Relaxed surfaces of Zr7C2N6 (P4332)

Miller indices refer to the conventional cell with roughly a = 9.1 Å. A slab's termination, or an adsorbate's site, needn't be the most stable one. Unless it was free, the lattice is the bulk crystal's, which may come from another functional.

A (100) slab (16 C, 48 N and 56 Zr atoms), relaxed in PBEsol:
120
Lattice="9.1267 0 0 0 9.1267 0 0 0 31.146" pbc="T T F"
N 1.133 8.02 7.393
N 3.379 1.138 7.597
C 3.398 5.718 7.593
Zr 5.766 5.666 7.598
C 5.71 7.999 7.565
N 8.011 1.009 7.69
Zr 1.081 1.149 7.701
Zr 5.8 1.17 7.655
N 1.257 3.426 7.664
Zr 3.417 3.41 7.66
N 5.558 3.425 7.667
Zr 1.103 5.664 7.698
N 8.009 5.854 7.723
Zr 3.359 7.988 7.701
Zr 8.067 7.982 7.749
N 5.721 5.702 9.676
C 5.707 1.14 9.826
N 1.128 1.202 9.789
N 1.118 5.637 9.788
N 3.494 7.971 9.827
Zr 3.399 1.122 9.86
Zr 8.002 1.176 9.887
Zr 1.101 3.421 9.868
C 3.427 3.427 9.864
Zr 5.734 3.444 9.866
Zr 3.43 5.717 9.904
Zr 7.981 5.677 9.889
Zr 5.706 7.965 9.916
N 7.913 7.958 9.859
N 7.969 3.453 9.989
N 3.407 1.111 12.067
Zr 1.144 5.735 12.142
N 3.342 5.735 12.131
N 8.07 5.726 12.132
Zr 7.992 7.967 12.139
N 5.679 8.065 12.141
Zr 1.165 1.121 12.168
Zr 5.671 1.143 12.184
C 7.992 1.13 12.164
N 5.684 3.336 12.181
C 1.153 3.418 12.162
Zr 3.445 3.418 12.165
Zr 7.954 3.452 12.177
N 1.171 7.998 12.221
Zr 3.417 7.991 12.151
N 5.784 1.163 14.449
Zr 5.697 3.42 14.444
N 7.957 3.438 14.357
N 3.449 3.507 14.419
C 1.135 5.701 14.44
Zr 3.459 5.703 14.393
Zr 7.965 5.683 14.443
N 3.436 7.901 14.399
Zr 1.173 8.017 14.428
Zr 5.684 7.986 14.411
C 7.983 7.976 14.429
N 1.06 1.152 14.465
Zr 7.984 1.171 14.458
Zr 1.147 3.402 14.462
N 5.721 5.677 14.515
N 1.158 8.013 16.631
Zr 1.134 1.143 16.702
N 8.012 1.056 16.727
Zr 5.71 1.161 16.684
N 1.221 3.401 16.697
Zr 3.421 3.392 16.688
N 5.623 3.411 16.681
Zr 1.12 5.704 16.734
C 3.42 5.714 16.717
Zr 5.736 5.673 16.718
N 8 5.789 16.747
Zr 3.402 8.007 16.703
C 5.699 7.989 16.706
N 3.394 1.125 16.789
Zr 8.022 7.987 16.753
N 5.734 5.692 18.925
Zr 3.391 1.111 18.969
C 5.716 1.145 18.984
Zr 8.008 1.145 18.98
N 1.121 1.227 18.965
Zr 1.108 3.421 18.962
C 3.429 3.433 18.982
Zr 5.729 3.443 18.978
N 1.115 5.625 19.005
Zr 3.428 5.723 19.007
Zr 7.981 5.699 18.995
N 3.507 7.964 19.014
Zr 5.707 7.955 19.004
N 7.905 7.955 19.015
N 7.97 3.452 19.079
N 3.406 1.11 21.157
Zr 1.143 5.725 21.23
Zr 7.994 7.973 21.242
Zr 1.17 1.119 21.28
Zr 5.664 1.142 21.278
C 7.991 1.136 21.282
C 1.144 3.424 21.32
Zr 3.438 3.387 21.259
Zr 7.963 3.442 21.286
N 3.35 5.732 21.287
N 8.057 5.719 21.318
Zr 3.417 8.013 21.257
N 5.691 3.362 21.357
N 5.682 8.053 21.358
N 1.158 7.988 21.47
Zr 5.644 3.414 23.445
Zr 3.503 5.708 23.397
Zr 7.923 5.702 23.445
N 3.445 7.836 23.423
Zr 5.667 8.026 23.448
N 0.995 1.138 23.479
N 5.821 1.137 23.482
Zr 7.981 1.154 23.486
Zr 1.237 3.394 23.491
N 7.942 3.425 23.549
N 3.448 3.555 23.456
Zr 1.203 8.024 23.548
C 1.147 5.691 23.581
C 7.962 7.972 23.553
N 5.697 5.67 23.753
